Relaxed structures: Al0.375Ga0.625As0.8125P0.1875/Al0.1875Ga0.8125As on GaAs(001)

Each layer is strained to the substrate's lattice, and an alloy is one quasirandom cell.

A superlattice of the two layers (Al13As44Ga35P4), relaxed in r2SCAN:
96
Lattice="7.9917 0 0 0 7.9917 0 0 0 33.7171" pbc="T T T"
Ga 3.995 0.003 0.678
Ga 0.004 4.003 0.696
Ga 3.991 3.994 0.685
Al 0.001 7.986 0.693
As 2.004 4.007 2.119
As 5.987 4.007 2.098
As 2.004 7.982 2.1
As 5.988 7.981 2.095
Ga 1.999 1.991 3.507
Ga 5.992 2 3.488
Al 2.045 6.006 3.544
Al 5.947 5.995 3.527
As 4.004 1.99 4.908
As 7.982 1.988 4.922
P 4.004 6.005 4.903
As 7.984 6.008 4.895
Ga 3.998 4.04 6.256
Al 7.989 4.012 6.294
Al 4.04 7.948 6.293
Al 7.944 7.978 6.34
As 2.01 4.013 7.681
As 5.981 4.011 7.682
As 2.012 7.978 7.675
P 5.977 7.975 7.681
Ga 5.983 1.954 9.027
Ga 2.007 1.997 9.067
Ga 2.045 5.998 9.114
Ga 5.947 6.036 9.077
As 4.005 1.989 10.46
As 7.981 1.988 10.459
P 4.005 6.003 10.459
As 7.983 6.004 10.459
Ga 4.008 4.039 11.811
Ga 3.997 7.947 11.831
Ga 7.981 4.003 11.858
Al -0.001 7.985 11.878
As 2.016 4.016 13.241
As 5.976 4.017 13.263
As 2.013 7.969 13.264
As 5.979 7.969 13.267
Ga 2.013 2.003 14.633
Ga 5.98 2 14.64
Al 2.049 5.987 14.7
Al 5.944 5.991 14.709
As 0.002 1.996 16.04
As 3.994 2 16.062
As 0.003 5.993 16.055
P 3.994 5.989 16.07
Ga 3.995 4.034 17.438
Ga 3.995 7.95 17.436
Ga 0.001 3.993 17.459
Al 0.002 7.99 17.458
As 2.005 4.001 18.861
As 5.987 4.001 18.859
As 2.004 7.986 18.859
As 5.989 7.986 18.856
Ga 2.01 1.997 20.266
Ga 5.982 1.997 20.265
Ga 2 5.994 20.278
Ga 5.992 5.994 20.277
As 0 1.997 21.673
As 3.997 1.998 21.694
As 0 5.994 21.69
As 3.997 5.993 21.694
Al 0 0.003 23.091
Ga 3.996 0 23.109
Al 0 3.992 23.091
Ga 3.996 3.996 23.109
As 1.993 0.001 24.512
As 5.999 0.001 24.512
As 1.994 3.995 24.512
As 5.998 3.995 24.511
Ga 2.001 1.999 25.928
Ga 5.992 1.999 25.928
Ga 2 5.992 25.928
Ga 5.992 5.992 25.927
As 0 1.995 27.339
As 3.997 1.997 27.341
As 0 5.996 27.341
As 3.997 5.995 27.342
Ga 0 3.995 28.747
Al 0 0.001 28.753
Ga 3.997 0.001 28.757
Ga 3.997 3.995 28.752
As 1.995 0.003 30.165
As 5.997 0.003 30.168
As 1.997 3.994 30.161
As 5.995 3.994 30.163
Ga 1.996 2.001 31.582
Ga 5.996 2.002 31.586
Ga 1.997 5.992 31.571
Ga 5.995 5.991 31.575
As 0.002 1.998 33.006
As 3.994 2.001 32.988
As 0.002 5.995 32.989
As 3.994 5.991 32.986
